Relaxed surfaces of La4Sn2O (I4/mmm)

Miller indices refer to the conventional cell with roughly a = 4.9 Å, c = 17.8 Å. A slab's termination, or an adsorbate's site, needn't be the most stable one. Unless it was free, the lattice is the bulk crystal's, which may come from another functional.

A (001) slab (4 La, 1 O and 2 Sn atoms), relaxed in RPBE:
7
Lattice="4.8929 0 0 0 4.8929 0 0 0 22.0724" pbc="T T F"
La 0 0 8.233
Sn 2.446 2.446 8.522
O 0 0 11.036
La 2.446 0 11.036
La 0 2.446 11.036
Sn 2.446 2.446 13.55
La 0 0 13.839

A (001) slab with C added as an adsorbate (1 C, 4 La, 1 O and 2 Sn atoms), relaxed in RPBE with the first 5 atoms held:
8
Lattice="4.8929 0 0 0 4.8929 0 0 0 22.0724" pbc="T T F"
La 0 0 6.984
Sn 2.446 2.446 7.272
O 0 0 9.786
La 2.446 0 9.786
La 0 2.446 9.786
C 4.891 2.446 12.245
Sn 2.445 2.446 12.302
La 0 0 12.907

A (001) slab with O added as an adsorbate (4 La, 2 O and 2 Sn atoms), relaxed in RPBE with the first 5 atoms held:
8
Lattice="4.8929 0 0 0 4.8929 0 0 0 22.0724" pbc="T T F"
La 0 0 6.984
Sn 2.446 2.446 7.272
O 0 0 9.786
La 2.446 0 9.786
La 0 2.446 9.786
O 0.004 2.446 12.236
Sn 2.451 2.446 12.373
La 0.004 0 12.607

A (001) slab with N added as an adsorbate (4 La, 1 N, 1 O and 2 Sn atoms), relaxed in RPBE with the first 5 atoms held:
8
Lattice="4.8929 0 0 0 4.8929 0 0 0 22.0724" pbc="T T F"
La 0 0 6.984
Sn 2.446 2.446 7.272
O 0 0 9.786
La 2.446 0 9.786
La 0 2.446 9.786
N 0.121 2.43 12.133
Sn 2.45 2.449 12.305
La 4.888 0.013 12.711
